Relaxed structures: Ce(001) on TiAl-ended Ti3AlC(001) (antiperovskite structure)

The metal film is strained to fit the substrate, and the learned potential PET-MAD placed it. DFT then relaxed the substrate's upper half and the film's two nearest planes, with the rest of the film rigid.

The interface (10 Al, 10 C, 32 Ce and 30 Ti atoms), relaxed in r2SCAN+rVV10:
82
Lattice="4.1604 8.3208 0 -8.3208 4.1604 0 0 0 27.0384" pbc="T T F"
C -2.08 2.08 5.5
C -6.24 6.241 5.5
C -2.08 6.241 5.5
C 2.081 6.241 5.5
C -2.08 10.401 5.5
Ti -4.161 2.08 5.815
Ti 0 2.08 5.815
Ti -6.241 4.16 5.813
Ti -2.08 4.16 5.813
Ti 2.08 4.16 5.813
Ti -4.16 6.241 5.815
Ti 0 6.241 5.815
Ti -2.08 8.321 5.813
Ti 2.08 8.321 5.813
Ti -4.16 10.401 5.815
Al 0 0 7.747
Ti -2.08 2.08 7.747
Al -4.16 4.16 7.747
Al 0 4.16 7.747
Ti -6.241 6.241 7.747
Ti -2.08 6.241 7.747
Ti 2.08 6.241 7.747
Al -4.16 8.321 7.747
Al 0 8.321 7.747
Ti -2.08 10.401 7.747
Ti -4.16 2.08 9.783
C -2.079 2.07 9.838
Ti -0.007 2.087 9.841
Ti -6.234 4.168 9.842
Ti -2.123 4.157 9.797
Ti 2.08 4.16 9.784
C -6.25 6.239 9.838
C -2.08 6.241 9.817
Ti 0.003 6.198 9.796
C 2.09 6.242 9.837
Ti -4.163 6.283 9.797
Ti -2.037 8.324 9.797
Ti 2.074 8.314 9.841
Ti -4.153 10.394 9.841
C -2.081 10.411 9.838
Al 0 -0.001 11.815
Al -0.083 4.105 11.812
Al -4.217 4.244 11.813
Al 0.056 8.237 11.811
Al -4.077 8.377 11.812
Ti -2.256 2.169 11.899
Ti 1.993 6.068 11.898
Ti -2.08 6.24 11.888
Ti -6.152 6.417 11.899
Ti -1.904 10.313 11.899
Ce 0.412 1.942 14.265
Ce -6.377 3.744 14.266
Ce 2.214 8.747 14.262
Ce -4.58 10.534 14.267
Ce -2.411 4.22 14.45
Ce -0.053 5.915 14.447
Ce -4.093 6.567 14.449
Ce -1.757 8.259 14.445
Ce -5.183 5.264 16.75
Ce -4.162 2.082 16.815
Ce -1.108 3.131 16.754
Ce 2.077 4.156 16.816
Ce 1.03 7.216 16.76
Ce -3.063 9.349 16.754
Ce -8.317 4.16 17.035
Ce -2.069 6.241 17.004
Ce -2.081 1.044 19.152
Ce 1.039 2.084 19.152
Ce -6.241 3.124 19.152
Ce -3.121 4.164 19.152
Ce -0.001 5.204 19.152
Ce 3.12 6.244 19.152
Ce -4.161 7.284 19.152
Ce -1.041 8.324 19.152
Ce -0.001 0.003 21.463
Ce -4.161 2.084 21.463
Ce -1.041 3.124 21.463
Ce 2.079 4.164 21.463
Ce -5.201 5.204 21.463
Ce -2.081 6.244 21.463
Ce 1.039 7.284 21.463
Ce -3.121 9.364 21.463

The strained film alone (32 Ce atoms), relaxed in r2SCAN+rVV10:
32
Lattice="4.1604 8.3208 0 -8.3208 4.1604 0 0 0 27.0384" pbc="T T F"
Ce -1.77 0.887 14.466
Ce 0.889 1.779 14.471
Ce -6.554 3.282 14.463
Ce -2.97 4.467 14.477
Ce -0.301 5.357 14.471
Ce 3.27 6.547 14.47
Ce -3.864 7.136 14.477
Ce -1.198 8.006 14.463
Ce 2.08 4.163 16.633
Ce -4.156 2.094 16.678
Ce -1.039 3.129 16.826
Ce -5.205 5.197 16.823
Ce 1.04 7.285 16.822
Ce -3.127 9.356 16.829
Ce 0.001 0.004 17.061
Ce -2.082 6.245 17.054
Ce -2.081 1.044 19.152
Ce 1.039 2.084 19.152
Ce -6.241 3.124 19.152
Ce -3.121 4.164 19.152
Ce -0.001 5.204 19.152
Ce 3.12 6.244 19.152
Ce -4.161 7.284 19.152
Ce -1.041 8.324 19.152
Ce -0.001 0.003 21.463
Ce -4.161 2.084 21.463
Ce -1.041 3.124 21.463
Ce 2.079 4.164 21.463
Ce -5.201 5.204 21.463
Ce -2.081 6.244 21.463
Ce 1.039 7.284 21.463
Ce -3.121 9.364 21.463

The substrate's slab alone (10 Al, 10 C and 30 Ti atoms), relaxed in r2SCAN+rVV10:
50
Lattice="4.1604 8.3208 0 -8.3208 4.1604 0 0 0 27.0384" pbc="T T F"
C -2.08 2.08 5.5
C -6.24 6.241 5.5
C -2.08 6.241 5.5
C 2.081 6.241 5.5
C -2.08 10.401 5.5
Ti -4.161 2.08 5.815
Ti 0 2.08 5.815
Ti -6.241 4.16 5.813
Ti -2.08 4.16 5.813
Ti 2.08 4.16 5.813
Ti -4.16 6.241 5.815
Ti 0 6.241 5.815
Ti -2.08 8.321 5.813
Ti 2.08 8.321 5.813
Ti -4.16 10.401 5.815
Al 0 0 7.747
Ti -2.08 2.08 7.747
Al -4.16 4.16 7.747
Al 0 4.16 7.747
Ti -6.241 6.241 7.747
Ti -2.08 6.241 7.747
Ti 2.08 6.241 7.747
Al -4.16 8.321 7.747
Al 0 8.321 7.747
Ti -2.08 10.401 7.747
Ti -4.16 2.08 9.827
C -2.08 2.08 9.827
Ti 0 2.08 9.827
Ti -6.241 4.16 9.827
Ti -2.08 4.16 9.827
Ti 2.08 4.16 9.827
C -6.241 6.241 9.827
Ti -4.16 6.241 9.827
C -2.08 6.241 9.827
Ti 0 6.241 9.827
C 2.08 6.241 9.827
Ti -2.08 8.321 9.827
Ti 2.08 8.321 9.827
Ti -4.16 10.401 9.827
C -2.08 10.401 9.827
Al 0 0 11.765
Al -4.16 4.16 11.765
Al 0 4.16 11.765
Al -4.16 8.321 11.765
Al 0 8.321 11.765
Ti -2.081 2.08 11.875
Ti -6.241 6.241 11.875
Ti -2.081 6.241 11.875
Ti 2.08 6.241 11.875
Ti -2.081 10.401 11.875

The strained film alone (32 Ce atoms), relaxed in r2SCAN+rVV10:
32
Lattice="4.1604 8.3208 0 -8.3208 4.1604 0 0 0 27.0384" pbc="T T F"
Ce -2.987 4.034 13.985
Ce 0.129 5.071 13.985
Ce -7.148 6.113 13.985
Ce -4.03 7.151 13.985
Ce -0.907 8.194 13.985
Ce 2.211 9.231 13.985
Ce -5.067 10.275 13.985
Ce -1.951 11.311 13.985
Ce -0.92 2.988 16.32
Ce -5.081 5.068 16.319
Ce -1.96 6.109 16.319
Ce 1.16 7.149 16.319
Ce -6.12 8.19 16.319
Ce -3 9.229 16.319
Ce 0.12 10.27 16.319
Ce -4.04 12.35 16.319
Ce -2.972 4.057 18.614
Ce 0.148 5.098 18.614
Ce -7.133 6.138 18.614
Ce -4.013 7.178 18.614
Ce -0.892 8.218 18.614
Ce 2.228 9.258 18.614
Ce -5.053 10.298 18.614
Ce -1.932 11.338 18.614
Ce -0.892 3.017 20.924
Ce -5.053 5.098 20.924
Ce -1.932 6.138 20.924
Ce 1.188 7.178 20.924
Ce -6.093 8.218 20.924
Ce -2.972 9.258 20.924
Ce 0.148 10.298 20.924
Ce -4.013 12.378 20.924
